Relaxed point defects in Ba2ZrS2Se2 (I4/mmm)

Each is one defect in a periodic cell, named by the atoms that it adds and removes. Nearby atoms may have rearranged, and its site needn't be the most stable one. Unless it was free, the lattice is the bulk crystal's, which may come from another functional.

Se in place of one Ba atom (Ba15S16Se17Zr8, charge -2), loosely relaxed in r2SCAN:
56
Lattice="-9.9871 0 0 0 -9.9871 0 -4.9935 -4.9935 16.4713" pbc="T T T"
Zr -4.992 -5.054 0.016
S -2.499 -5.071 0.038
S -7.491 -5.012 0.019
S -4.985 -2.54 0.023
Zr -4.981 -0.036 0.018
Zr -9.989 -5.039 0.07
S -7.487 -0.027 0.05
S -9.964 -7.562 0.173
Ba -2.44 -7.578 2.42
Ba -7.413 -7.463 2.393
Ba -2.634 -2.651 2.366
Ba -7.41 -2.573 2.35
Se -10.1 -10.652 2.542
Se -4.955 -10.015 2.731
Se -4.988 -5.055 2.724
Se -9.983 -4.919 2.73
Se -9.83 -8.883 4.058
Se -7.283 -7.256 5.616
Se -2.736 -7.288 5.61
Se -7.361 -2.602 5.559
Se -2.62 -2.606 5.568
Ba -4.997 -9.968 6.023
Ba -9.99 -4.967 6.018
Ba -4.994 -4.94 6.097
Zr -7.513 -12.441 8.191
Zr -2.49 -12.448 8.201
S -2.557 -9.969 8.248
Zr -7.505 -7.47 8.212
Zr -2.497 -7.48 8.194
S -9.995 -7.424 8.246
S -9.991 -2.524 8.242
S -7.435 -9.963 8.251
S -4.998 -12.471 8.377
S -5.002 -7.467 8.421
S -12.485 -4.973 8.391
S -7.492 -4.962 8.396
Ba -9.991 -9.966 10.421
Ba -4.998 -9.98 10.544
Ba -9.995 -4.977 10.526
Ba -4.996 -4.969 10.503
Se -12.448 -12.425 10.998
Se -7.53 -12.434 10.996
Se -12.464 -7.519 11.004
Se -7.534 -7.502 11.013
Se -4.956 -4.985 13.725
Se -5.003 -10.096 13.831
Se -9.985 -10.011 13.789
Se -10.039 -5.049 13.797
Ba -12.474 -12.506 14.184
Ba -7.511 -12.49 14.168
Ba -7.522 -7.553 14.178
Ba -12.465 -7.545 14.173
Zr -4.982 -5.043 16.344
S -5.038 -7.536 16.398
S -7.501 -4.979 16.392
S -10 -12.521 16.453

Se in place of one Ba atom (Ba15S16Se17Zr8, charge -1, atomic moments summing to 0.6 μB), loosely relaxed in r2SCAN:
56
Lattice="-9.9871 0 0 0 -9.9871 0 -4.9935 -4.9935 16.4713" pbc="T T T"
S -2.495 -5.059 0.03
S -7.49 -4.98 0.01
S -4.964 -2.529 0.032
S -0.052 -2.488 0.024
S -7.494 -0.043 0.044
Zr -4.986 -0.025 0.03
Zr -9.986 -5 0.065
S -9.948 -7.532 0.195
Ba -2.497 -7.5 2.369
Ba -7.439 -7.439 2.357
Ba -7.405 -2.579 2.355
Ba -2.597 -2.615 2.365
Se -10.034 -10.487 2.681
Se -4.976 -9.992 2.73
Se -4.992 -5.057 2.712
Se -9.979 -4.899 2.732
Se -9.887 -8.811 4.335
Se -7.337 -2.619 5.55
Se -7.393 -7.373 5.573
Se -2.622 -7.347 5.572
Se -2.645 -2.631 5.561
Ba -4.995 -10.004 6.011
Ba -10 -4.974 6.014
Ba -4.996 -4.995 6.045
S -2.55 -9.992 8.245
Zr -12.476 -7.508 8.243
S -9.99 -2.547 8.229
Zr -7.509 -2.485 8.174
Zr -2.493 -2.486 8.185
S -7.44 -9.995 8.263
Zr -7.516 -7.509 8.274
S -5.004 -7.488 8.28
S -9.995 -7.438 8.292
S -7.481 -5.004 8.327
S -4.997 -12.494 8.364
S -12.499 -4.999 8.353
Ba -9.995 -10.019 10.416
Ba -4.991 -10.017 10.53
Ba -9.996 -4.963 10.517
Ba -5 -4.988 10.483
Se -12.45 -12.462 10.979
Se -7.533 -12.483 10.972
Se -12.511 -7.527 10.982
Se -7.483 -7.515 10.99
Se -4.972 -4.962 13.734
Se -9.98 -9.99 13.762
Se -5 -10.045 13.835
Se -10.005 -5.05 13.797
Ba -12.461 -12.485 14.172
Ba -7.523 -12.478 14.162
Ba -12.454 -7.53 14.179
Ba -7.516 -7.534 14.191
Zr -4.983 -4.996 16.329
S -10.019 -12.509 16.441
S -7.485 -14.947 16.463
Zr -9.984 -10.029 16.459

Ba in place of one S atom (Ba17S15Se16Zr8, charge +2), relaxed in r2SCAN:
56
Lattice="-9.9871 0 0 0 -9.9871 0 -4.9935 -4.9935 16.4713" pbc="T T T"
S -7.547 -9.963 0.004
Zr -5.066 -9.977 0.005
S -2.55 -9.925 -0.001
Ba -9.376 -7.477 0.029
S -5.019 -7.483 0.001
S -7.566 -5.12 0.007
Zr -5.082 -4.991 0.004
S -5.077 -2.497 0.005
Ba -7.444 -2.516 2.273
Ba -2.674 -2.486 2.262
Ba -2.731 -7.493 2.419
Se -9.974 -9.609 2.565
Ba -7.04 -7.503 2.634
Se -9.993 -5.333 2.563
Se -4.987 -10.05 2.741
Se -4.994 -4.927 2.741
Se -2.455 -2.495 5.442
Se -7.525 -2.497 5.477
Se -7.461 -7.492 5.637
Se -2.531 -7.491 5.561
Ba -9.982 -9.93 5.935
Ba -9.981 -5.05 5.938
Ba -4.99 -9.986 6.015
Ba -4.994 -4.996 6.013
Zr -2.478 -2.497 8.115
S -2.492 -9.987 8.22
S -2.491 -4.993 8.214
S -9.984 -2.497 8.157
Zr -7.501 -2.496 8.182
S -4.99 -2.496 8.205
S -7.485 -9.986 8.254
Zr -12.495 -7.491 8.286
S -9.984 -7.492 8.27
S -4.991 -7.491 8.307
S -7.485 -4.994 8.255
Zr -7.473 -7.49 8.359
Ba -9.991 -9.994 10.458
Ba -4.989 -10.048 10.534
Ba -9.988 -4.989 10.457
Ba -4.987 -4.932 10.533
Se -12.451 -12.485 10.836
Se -7.535 -12.48 10.908
Se -12.528 -7.483 10.991
Se -7.443 -7.489 11.03
Se -9.993 -9.926 13.732
Se -9.982 -5.058 13.732
Ba -12.053 -12.495 13.85
Se -4.978 -10.406 13.901
Se -4.966 -4.55 13.896
Ba -7.729 -12.489 14.053
Ba -12.408 -7.507 14.187
Ba -7.69 -7.483 14.207
S -5.028 -7.493 16.344
Zr -5.194 -9.759 16.45
Zr -5.086 -5.225 16.447
S -7.582 -10.062 16.468

Ba in place of one S atom (Ba17S15Se16Zr8, charge +4), relaxed in r2SCAN:
56
Lattice="-9.9871 0 0 0 -9.9871 0 -4.9935 -4.9935 16.4713" pbc="T T T"
Zr -9.992 -4.519 0.305
Zr -9.987 -0.461 0.298
S -9.985 -2.489 1.515
Ba -7.189 -7.495 2.422
Ba -2.797 -7.485 2.42
Ba -7.061 -2.496 2.438
Ba -2.926 -2.507 2.433
Se -9.981 -9.239 2.496
Se -9.997 -5.725 2.505
Se -4.997 -9.987 2.657
Se -4.993 -4.997 2.656
Se -7.444 -7.489 5.511
Se -2.547 -7.494 5.51
Se -7.522 -2.501 5.463
Se -2.462 -2.489 5.461
Ba -9.988 -9.939 5.916
Ba -9.983 -5.035 5.919
Ba -4.991 -9.96 6.012
Ba -4.995 -5.023 6.011
Zr -7.495 -2.494 8.148
Zr -2.492 -2.496 8.146
S -7.491 -9.986 8.186
S -2.497 -9.986 8.197
S -9.988 -7.49 8.164
Zr -7.481 -7.49 8.208
Zr -2.504 -7.488 8.205
S -7.491 -4.991 8.196
S -2.496 -4.991 8.18
S -9.987 -2.495 8.156
S -4.993 -2.494 8.187
S -4.994 -7.489 8.267
Ba -9.991 -9.959 10.37
Ba -9.987 -5.019 10.368
Ba -4.991 -9.989 10.485
Ba -4.995 -4.987 10.481
Se -12.486 -12.492 10.857
Se -7.49 -12.47 10.859
Se -12.484 -7.474 10.913
Se -7.503 -7.494 10.913
Se -10.01 -9.952 13.706
Se -9.961 -5.046 13.704
Ba -12.048 -12.518 13.827
Ba -7.926 -12.479 13.828
Se -4.967 -9.881 14.007
Ba -12.374 -7.49 14.007
Ba -7.6 -7.5 14.009
Se -5.018 -5.061 14.001
Ba -4.991 -12.47 15.828
S -12.559 -14.862 16.407
S -9.984 -12.49 16.386
S -7.414 -10.112 16.41
Zr -10.003 -10.003 16.403
S -9.992 -7.496 16.382
Zr -9.979 -4.99 16.408
S -7.416 -14.892 16.462
S -12.563 -10.099 16.466

Ba in place of one S atom (Ba17S15Se16Zr8, charge +3, atomic moments summing to 0.6 μB), loosely relaxed in r2SCAN:
56
Lattice="-9.9871 0 0 0 -9.9871 0 -4.9935 -4.9935 16.4713" pbc="T T T"
S -5.494 -7.492 -0.001
Ba -8.596 -7.448 0.034
Zr -5.186 -4.98 0.01
S -7.632 -4.59 0.021
S -4.917 -2.498 0.022
S -7.607 -0.334 0.026
Zr -5.151 -0.024 0.009
Ba -2.694 -2.521 2.267
Ba -2.655 -7.479 2.413
Ba -7.41 -2.492 2.392
Se -9.89 -9.521 2.5
Se -9.901 -5.442 2.495
Se -4.959 -10.059 2.737
Se -5.014 -4.952 2.734
Ba -6.958 -7.552 2.933
Se -2.433 -2.497 5.38
Se -2.528 -7.494 5.544
Se -7.523 -2.496 5.525
Se -7.494 -7.498 5.767
Ba -9.97 -9.93 5.946
Ba -9.962 -5.054 5.94
Ba -4.994 -4.995 6.046
Ba -4.983 -9.998 6.055
Zr -2.462 -2.504 8.013
S -9.975 -2.495 8.144
S -12.466 -9.992 8.183
S -12.46 -4.996 8.169
Zr -7.487 -2.497 8.23
S -4.979 -2.502 8.186
S -7.469 -9.989 8.306
Zr -12.483 -7.495 8.256
S -9.973 -7.496 8.302
S -4.98 -7.489 8.318
S -7.474 -4.997 8.3
Zr -7.459 -7.493 8.45
Ba -9.999 -9.995 10.431
Ba -9.99 -4.996 10.425
Ba -4.965 -10.052 10.533
Ba -4.971 -4.931 10.527
Se -12.481 -12.49 10.698
Se -7.534 -12.485 10.937
Se -12.532 -7.479 10.963
Se -7.403 -7.495 11.078
Ba -11.991 -12.528 13.547
Se -10.059 -9.948 13.749
Se -10.008 -5.063 13.748
Se -4.869 -10.544 13.973
Se -4.864 -4.423 13.978
Ba -7.68 -12.478 14.066
Ba -12.485 -7.48 14.116
Ba -7.836 -7.523 14.139
S -5.448 -7.477 16.212
Zr -5.265 -9.782 16.439
Zr -5.215 -5.185 16.444
S -7.605 -14.632 16.467
S -7.64 -10.292 16.464

Ba in place of one Se atom (Ba17S16Se15Zr8, charge +4), relaxed in r2SCAN:
56
Lattice="-9.9871 0 0 0 -9.9871 0 -4.9935 -4.9935 16.4713" pbc="T T T"
Zr -4.966 -9.992 0.04
S -0.078 -7.566 0.232
S -0.086 -2.423 0.243
S -7.56 -9.987 0.319
S -2.42 -9.991 0.282
Ba -2.791 -7.013 2.145
Ba -2.791 -2.977 2.153
Ba -7.418 -7.341 2.295
Ba -7.414 -2.65 2.284
Se -10.059 -4.999 2.67
Se -5.149 -4.996 2.68
Se -4.846 -9.991 2.757
Ba -1.694 -9.99 3.43
Se -2.275 -7.658 5.375
Se -2.281 -2.334 5.378
Se -7.527 -7.59 5.509
Se -7.529 -2.396 5.506
Ba -9.905 -4.992 5.922
Ba -5.01 -4.991 5.936
Ba -5.053 -9.982 6.013
Ba -9.737 -9.984 6.412
S -2.445 -4.993 8.009
S -4.913 -7.475 8.115
S -4.915 -2.506 8.113
S -12.427 -9.986 8.25
S -7.427 -4.993 8.164
Zr -12.41 -12.49 8.275
Zr -12.407 -7.489 8.274
S -9.916 -7.451 8.302
Zr -7.407 -7.471 8.285
S -9.918 -2.528 8.3
Zr -7.409 -2.518 8.279
S -7.376 -9.986 8.375
Ba -4.925 -4.991 10.365
Ba -9.923 -9.987 10.49
Ba -4.919 -9.984 10.528
Ba -9.906 -4.992 10.532
Se -12.47 -12.558 10.912
Se -7.37 -12.54 10.95
Se -12.467 -7.413 10.911
Se -7.369 -7.429 10.953
Se -4.939 -5.003 13.64
Se -10.059 -9.995 13.662
Se -4.994 -9.984 13.811
Se -9.969 -4.996 13.86
Ba -12.474 -12.468 14.135
Ba -7.53 -12.476 14.134
Ba -12.464 -7.517 14.136
Ba -7.523 -7.501 14.138
Zr -4.952 -4.997 16.108
Zr -10.088 -9.994 16.244
S -7.562 -9.987 16.287
S -10.056 -12.48 16.425
S -12.542 -9.985 16.413
S -10.058 -7.501 16.422
Zr -5.029 -9.991 16.455

Ba in place of one Zr atom (Ba17S16Se16Zr7, charge -2), loosely relaxed in r2SCAN:
56
Lattice="-9.9871 0 0 0 -9.9871 0 -4.9935 -4.9935 16.4713" pbc="T T T"
S -7.467 -5.361 0.045
Zr -5.045 -0.101 0.019
Ba -9.838 -9.851 0.108
S -4.514 -7.432 0.084
Zr -9.921 -5.027 0.079
S -2.522 -4.432 0.066
S -5.514 -2.51 0.066
Ba -2.431 -7.528 2.338
Ba -2.477 -2.367 2.328
Ba -7.226 -7.425 2.416
Ba -7.569 -2.635 2.378
Se -5.038 -10.035 2.768
Se -9.934 -5.131 2.773
Se -4.952 -4.955 2.778
Se -10.004 -10.05 3.092
Se -2.544 -2.568 5.546
Se -7.449 -7.482 5.6
Se -2.521 -7.473 5.565
Se -7.443 -2.575 5.569
Ba -5.001 -10.017 5.954
Ba -9.98 -5.04 5.964
Ba -4.977 -5.011 5.96
Ba -9.976 -9.993 6.104
S -7.478 -10.011 8.215
S -2.511 -10.007 8.198
S -9.981 -7.494 8.233
Zr -2.501 -7.513 8.237
S -9.989 -2.537 8.183
Zr -7.492 -2.522 8.226
Zr -2.496 -2.515 8.187
Zr -7.487 -7.509 8.276
S -4.988 -7.522 8.259
S -12.472 -5.015 8.252
S -7.502 -5.017 8.274
S -4.995 -2.504 8.263
Ba -4.984 -5.008 10.415
Ba -9.983 -10.005 10.535
Ba -5.001 -9.994 10.524
Ba -10.017 -5.027 10.529
Se -12.422 -12.464 10.855
Se -7.548 -12.462 10.879
Se -12.44 -7.553 10.899
Se -7.515 -7.56 10.924
Se -4.969 -5.013 13.448
Se -4.932 -9.883 13.668
Se -10.045 -5.137 13.687
Se -9.981 -10.014 13.75
Ba -7.703 -12.789 14.026
Ba -12.688 -12.319 14.003
Ba -12.542 -7.492 14.124
Ba -7.31 -7.454 14.157
S -5.76 -12.202 16.178
S -12.19 -14.083 16.348
Zr -9.886 -10.032 16.446
S -14.672 -7.632 16.445
S -7.659 -5.286 16.399

Ba in place of one Zr atom (Ba17S16Se16Zr7, charge -1, atomic moments summing to 0.7 μB), loosely relaxed in r2SCAN:
56
Lattice="-9.9871 0 0 0 -9.9871 0 -4.9935 -4.9935 16.4713" pbc="T T T"
Ba -9.556 -9.855 0.012
S -4.625 -7.44 0.029
S -7.532 -5.33 0.003
Zr -9.989 -5.067 0.026
S -2.611 -4.564 0.004
S -9.848 -2.657 0
S -2.52 -0.282 0.003
Ba -2.349 -2.432 2.312
Ba -2.523 -7.674 2.409
Ba -7.607 -2.628 2.403
Ba -7.46 -7.325 2.554
Se -5.021 -10.077 2.729
Se -5.029 -4.942 2.732
Se -10.002 -5.078 2.767
Se -9.922 -9.99 3.027
Se -2.516 -2.587 5.508
Se -7.433 -7.49 5.645
Se -2.536 -7.471 5.569
Se -7.465 -2.576 5.566
Ba -5.01 -10.021 5.937
Ba -9.991 -5.043 5.983
Ba -4.983 -5.015 5.966
Ba -9.953 -9.997 6.079
Zr -2.486 -2.522 8.142
S -7.469 -10.017 8.233
S -2.512 -10.015 8.165
S -9.981 -7.508 8.241
Zr -2.499 -7.523 8.236
S -9.984 -2.533 8.2
Zr -7.488 -2.527 8.229
S -4.989 -2.515 8.219
Zr -7.485 -7.513 8.325
S -4.988 -7.522 8.281
S -12.462 -5.024 8.257
S -7.505 -5.023 8.281
Ba -4.971 -4.997 10.399
Ba -9.984 -10.012 10.505
Ba -5.001 -10.023 10.49
Ba -10.006 -5.026 10.53
Se -12.441 -12.46 10.819
Se -7.524 -12.481 10.894
Se -12.441 -7.587 10.9
Se -7.517 -7.562 10.959
Se -4.886 -5.009 13.453
Se -10.029 -9.982 13.747
Se -5.031 -10.025 13.696
Se -9.994 -5.097 13.736
Ba -12.595 -12.307 13.908
Ba -7.581 -12.633 14.048
Ba -12.611 -7.616 14.064
Ba -7.311 -7.423 14.161
S -11.932 -13.745 16.448
S -5.796 -12.297 16.422
Zr -9.997 -9.929 16.467
S -10.625 -7.452 16.467
Zr -9.877 -5.125 16.458

Zr in place of one S atom (Ba16S15Se16Zr9, charge +2), loosely relaxed in r2SCAN:
56
Lattice="-9.9871 0 0 0 -9.9871 0 -4.9935 -4.9935 16.4713" pbc="T T T"
S -5.145 -7.62 0.014
S -2.319 -5.69 0.023
Zr -4.964 -5.141 0.039
S -4.854 -2.643 0.03
Zr -5.067 -0.159 0
S -7.413 -5.006 0.137
Zr -9.916 -4.776 0.262
Se -9.99 -8.633 1.938
Ba -7.282 -2.579 2.298
Ba -2.593 -2.522 2.324
Ba -2.95 -7.593 2.489
Ba -7.165 -7.326 2.467
Se -5.078 -10.094 2.73
Se -4.843 -4.939 2.77
Se -9.948 -4.636 2.836
Se -7.459 -2.439 5.498
Se -2.472 -2.399 5.502
Se -7.493 -7.51 5.582
Se -2.459 -7.541 5.6
Ba -4.986 -9.993 6.036
Ba -9.968 -9.916 6.036
Ba -9.983 -5.021 6.021
Ba -4.959 -4.994 6.039
S -12.471 -4.996 8.233
S -7.477 -4.995 8.24
Zr -12.458 -2.489 8.207
S -9.97 -2.486 8.17
Zr -7.482 -2.493 8.184
S -4.972 -12.489 8.267
S -12.477 -9.987 8.31
S -7.471 -9.982 8.284
Zr -12.486 -7.502 8.338
S -9.973 -7.509 8.336
Zr -7.46 -7.495 8.312
S -4.98 -7.489 8.275
Ba -9.968 -10.011 10.491
Ba -9.987 -5.014 10.476
Ba -4.984 -4.94 10.519
Ba -4.972 -10.067 10.623
Se -12.384 -12.509 10.914
Se -7.534 -12.483 10.892
Se -12.558 -7.474 11.03
Se -7.391 -7.479 11.013
Se -10.05 -5.23 13.722
Se -5.068 -14.12 13.775
Se -9.95 -10.032 13.787
Ba -8.026 -12.704 13.957
Ba -12.166 -12.581 14.024
Se -4.825 -10.444 14.02
Ba -12.365 -7.695 14.238
Ba -7.653 -7.631 14.165
Zr -5.273 -12.321 16.084
S -5.106 -7.478 16.104
Zr -5.088 -5.101 16.151
S -12.567 -5.142 16.361
S -7.566 -4.995 16.43

Zr in place of one S atom (Ba16S15Se16Zr9, charge +4), relaxed in r2SCAN:
56
Lattice="-9.9871 0 0 0 -9.9871 0 -4.9935 -4.9935 16.4713" pbc="T T T"
Zr -0.595 -7.465 -0.002
S -2.439 -5.523 -0.001
Zr -4.939 -5.044 -0.001
S -7.458 -4.499 0.001
S -4.607 -2.485 -0.001
Se -9.966 -5.831 2.28
Se -10.05 -9.27 2.351
Ba -7.164 -2.424 2.378
Ba -7.225 -7.602 2.47
Ba -2.688 -2.603 2.489
Ba -2.99 -7.428 2.648
Se -4.879 -10.08 2.714
Se -5.067 -4.92 2.715
Se -7.445 -7.511 5.544
Se -7.554 -2.498 5.454
Se -2.382 -2.526 5.531
Se -2.448 -7.483 5.638
Ba -4.95 -9.991 6.045
Ba -9.977 -9.935 5.979
Ba -9.954 -5.067 5.992
Ba -4.978 -5.009 6.047
Zr -7.482 -2.503 8.136
S -7.47 -9.997 8.201
Zr -7.451 -7.507 8.241
S -7.468 -5.006 8.211
Zr -12.445 -2.513 8.226
S -9.961 -2.51 8.206
S -4.967 -2.507 8.175
S -12.461 -9.999 8.255
Zr -12.475 -7.495 8.332
S -9.96 -7.501 8.292
S -4.967 -7.503 8.262
S -12.464 -5.003 8.267
Ba -9.973 -10.001 10.42
Ba -9.945 -4.997 10.42
Ba -4.96 -10.061 10.475
Ba -4.985 -4.942 10.49
Se -7.442 -12.476 10.828
Se -12.438 -12.503 10.923
Se -7.374 -7.518 10.936
Se -12.546 -7.492 11.013
Ba -7.983 -12.421 13.819
Se -10.063 -9.916 13.752
Se -9.873 -5.088 13.752
Ba -12.219 -12.597 13.998
Ba -7.683 -7.598 13.977
Se -5.053 -14.262 14.113
Ba -12.16 -7.42 14.092
Se -4.971 -10.821 14.189
S -7.434 -14.159 16.467
S -10.279 -12.467 16.469
Zr -14.879 -9.643 16.469
S -5.822 -7.441 16.467
Zr -14.84 -5.266 16.467
S -12.392 -5.199 16.468
Zr -9.802 -4.994 16.469

Zr in place of one S atom (Ba16S15Se16Zr9, charge +6), loosely relaxed in r2SCAN:
56
Lattice="-9.9871 0 0 0 -9.9871 0 -4.9935 -4.9935 16.4713" pbc="T T T"
S -7.56 -4.946 0.113
Zr -0.086 -4.865 0.141
S -7.57 -0.057 0.109
Zr -0.084 -0.139 0.143
S -4.601 -2.497 0.173
Ba -2.661 -7.486 2.345
Ba -7.252 -2.501 2.323
Ba -7.313 -7.502 2.467
Se -10.197 -9.803 2.631
Se -10.161 -5.182 2.633
Ba -2.562 -2.503 2.617
Se -4.879 -9.962 2.66
Se -4.87 -5.014 2.655
Se -2.413 -7.483 5.545
Se -7.364 -2.489 5.471
Se -7.403 -7.487 5.595
Se -2.322 -2.492 5.722
Ba -4.844 -9.953 6.039
Ba -9.933 -9.941 6.041
Ba -9.921 -5.023 6.043
Ba -4.836 -5.023 6.038
Zr -7.344 -2.49 7.989
Zr -12.413 -7.485 8.198
S -9.895 -7.481 8.219
S -4.897 -7.484 8.236
S -12.382 -9.984 8.307
Zr -7.369 -7.485 8.257
S -12.389 -4.985 8.304
Zr -12.312 -12.478 8.39
S -7.377 -10.018 8.39
S -7.378 -4.948 8.387
S -9.778 -12.483 8.503
S -4.877 -12.471 8.48
Ba -9.987 -9.71 10.439
Ba -9.99 -5.252 10.44
Ba -4.835 -9.911 10.527
Ba -4.832 -5.055 10.518
Se -12.476 -7.483 10.981
Se -7.352 -7.481 10.976
Se -12.103 -12.492 11.174
Se -6.849 -12.466 11.685
Ba -9.48 -12.483 13.129
Se -10.214 -9.602 13.827
Se -10.239 -5.373 13.83
Se -4.716 -10.392 13.904
Se -4.78 -4.605 13.899
Zr -6.23 -12.469 14.12
Ba -7.713 -7.478 14.058
Ba -12.614 -7.497 14.157
Ba -12.496 -12.54 14.398
S -7.374 -14.25 15.913
S -7.334 -10.785 15.935
S -10.169 -12.484 16.404
S -5.481 -7.497 16.391
Zr -10.012 -9.989 16.465
Zr -9.954 -4.993 16.468

Zr in place of one S atom (Ba16S15Se16Zr9, charge +3, atomic moments summing to 0.6 μB), relaxed in r2SCAN:
56
Lattice="-9.9871 0 0 0 -9.9871 0 -4.9935 -4.9935 16.4713" pbc="T T T"
Zr -4.966 -5.082 0.018
S -7.443 -4.837 0.118
S -4.607 -2.584 0.12
S -0.345 -2.472 0.058
Zr -4.952 -0.109 0.058
S -7.479 -0.337 0.158
Zr -9.899 -4.94 0.365
Se -9.63 -7.708 0.969
Ba -7.2 -2.65 2.386
Ba -2.638 -7.424 2.459
Ba -2.557 -2.635 2.486
Ba -6.982 -7.437 2.578
Se -4.813 -10.038 2.736
Se -4.831 -5.02 2.774
Se -10.031 -4.71 2.925
Se -7.431 -2.467 5.529
Se -7.533 -7.597 5.605
Se -2.407 -7.607 5.601
Se -2.441 -2.467 5.617
Ba -4.927 -10.05 6.057
Ba -9.974 -5.058 6.082
Ba -4.925 -5.023 6.065
Ba -9.965 -10.027 6.16
S -4.971 -7.538 8.243
S -7.459 -5.048 8.238
Zr -7.454 -2.543 8.205
S -7.455 -10.034 8.308
Zr -12.48 -7.55 8.33
S -9.967 -7.556 8.345
Zr -7.456 -7.548 8.314
S -12.462 -5.049 8.276
S -9.94 -2.552 8.259
S -4.94 -2.553 8.309
Zr -12.432 -2.543 8.335
S -12.462 -10.039 8.356
Ba -9.977 -9.993 10.502
Ba -10.005 -5.138 10.485
Ba -4.975 -5.023 10.495
Ba -4.97 -10.07 10.571
Se -7.428 -12.526 10.889
Se -12.301 -12.564 11.042
Se -12.559 -7.523 11.026
Se -7.398 -7.516 11.018
Ba -8.642 -12.728 13.636
Se -10.128 -9.905 13.801
Se -10.194 -5.37 13.82
Se -5.053 -4.47 13.758
Se -4.926 -10.295 13.924
Ba -12.409 -12.49 14.207
Ba -7.546 -7.725 14.173
Ba -12.525 -7.64 14.217
Zr -5.992 -12.333 15.296
S -7.44 -14.322 16.271
S -7.407 -10.446 16.309
Zr -14.913 -5.078 16.259
S -10.213 -12.553 16.464

Zr in place of one S atom (Ba16S15Se16Zr9, charge +5, atomic moments summing to 0.4 μB), loosely relaxed in r2SCAN:
56
Lattice="-9.9871 0 0 0 -9.9871 0 -4.9935 -4.9935 16.4713" pbc="T T T"
Zr -5.012 -4.982 0
Zr -4.952 -0.009 0.009
S -7.533 -4.921 0.129
Zr -0.07 -4.918 0.105
S -7.54 -0.075 0.139
Zr -0.049 -0.067 0.116
S -4.559 -2.493 0.181
Ba -2.632 -7.48 2.329
Ba -7.279 -2.501 2.302
Ba -7.383 -7.498 2.417
Se -10.17 -9.82 2.646
Se -10.138 -5.155 2.641
Ba -2.504 -2.498 2.587
Se -4.858 -9.96 2.674
Se -4.851 -5.004 2.668
Se -2.427 -7.486 5.549
Se -7.343 -2.489 5.462
Se -7.422 -7.49 5.572
Se -2.338 -2.495 5.71
Ba -4.845 -9.953 6.021
Ba -9.948 -9.942 6.032
Ba -9.94 -5.025 6.032
Ba -4.837 -5.024 6.019
Zr -7.346 -2.492 7.98
Zr -12.426 -7.488 8.219
S -9.91 -7.48 8.215
Zr -7.389 -7.488 8.236
S -4.916 -7.487 8.227
S -12.398 -9.987 8.304
S -12.405 -4.984 8.305
Zr -12.323 -12.479 8.399
S -9.786 -12.484 8.442
S -7.392 -10.022 8.377
S -7.39 -4.949 8.369
S -4.888 -12.472 8.483
Ba -9.992 -9.726 10.445
Ba -9.989 -5.228 10.446
Ba -4.865 -9.922 10.535
Ba -4.862 -5.051 10.519
Se -12.485 -7.485 10.979
Se -7.376 -7.483 10.962
Se -12.082 -12.483 11.156
Se -6.82 -12.485 11.744
Ba -9.433 -12.469 13.242
Se -10.224 -9.578 13.828
Se -10.262 -5.372 13.832
Se -4.799 -4.74 13.839
Se -4.728 -10.318 13.861
Ba -7.652 -7.451 14.078
Zr -6.163 -12.497 14.243
Ba -12.66 -7.495 14.181
Ba -12.524 -12.559 14.409
S -7.401 -14.271 15.913
S -7.364 -10.758 15.918
S -10.196 -12.48 16.424
S -5.413 -7.495 16.407

Zr in place of one Se atom (Ba16S16Se15Zr9, charge +2), relaxed in r2SCAN:
56
Lattice="-9.9871 0 0 0 -9.9871 0 -4.9935 -4.9935 16.4713" pbc="T T T"
S -7.499 -5.004 0.019
S -2.466 -4.967 0.002
Zr -9.971 -5.235 0.253
S -2.423 -9.95 0.688
S -9.886 -2.107 0.685
S -10.005 -7.762 0.772
Zr -10.412 -10.022 2.055
Ba -7.259 -7.357 2.292
Ba -7.242 -2.691 2.316
Ba -2.799 -2.735 2.341
Ba -2.815 -7.196 2.35
Se -5.339 -9.986 2.664
Se -5.06 -4.984 2.751
Se -10.054 -4.906 2.808
Se -2.44 -7.597 5.486
Se -7.596 -7.528 5.483
Se -7.588 -2.475 5.488
Se -2.476 -2.421 5.489
Ba -5.03 -9.992 5.913
Ba -9.993 -5.006 5.997
Ba -5.038 -4.998 6
Ba -10.034 -10 6.131
S -2.514 -5.006 8.148
S -7.491 -9.996 8.187
Zr -7.505 -7.511 8.22
S -5.006 -7.508 8.151
Zr -2.514 -7.504 8.237
S -7.504 -5.003 8.215
S -10.008 -2.517 8.247
Zr -7.508 -2.493 8.22
S -5.01 -2.494 8.171
Zr -2.512 -2.506 8.218
S -2.522 -9.996 8.286
S -10.007 -7.49 8.264
Ba -5.003 -5.002 10.359
Ba -9.978 -9.986 10.458
Ba -5.009 -10.004 10.549
Ba -9.957 -5.013 10.529
Se -12.515 -12.551 10.925
Se -7.502 -12.431 10.911
Se -7.466 -7.561 10.914
Se -12.536 -7.448 10.948
Se -5.487 -5.005 13.489
Se -9.97 -9.943 13.7
Se -9.626 -5.032 13.794
Se -4.939 -10.06 13.967
Ba -7.564 -12.356 14.113
Ba -12.26 -12.313 14.067
Ba -12.369 -7.62 14.141
Ba -7.496 -7.624 14.138
Zr -14.719 -4.911 15.875
S -12.363 -4.885 15.983
Zr -9.834 -14.959 16.446
S -9.928 -12.449 16.419
Zr -9.982 -9.957 16.391
S -9.982 -7.477 16.443
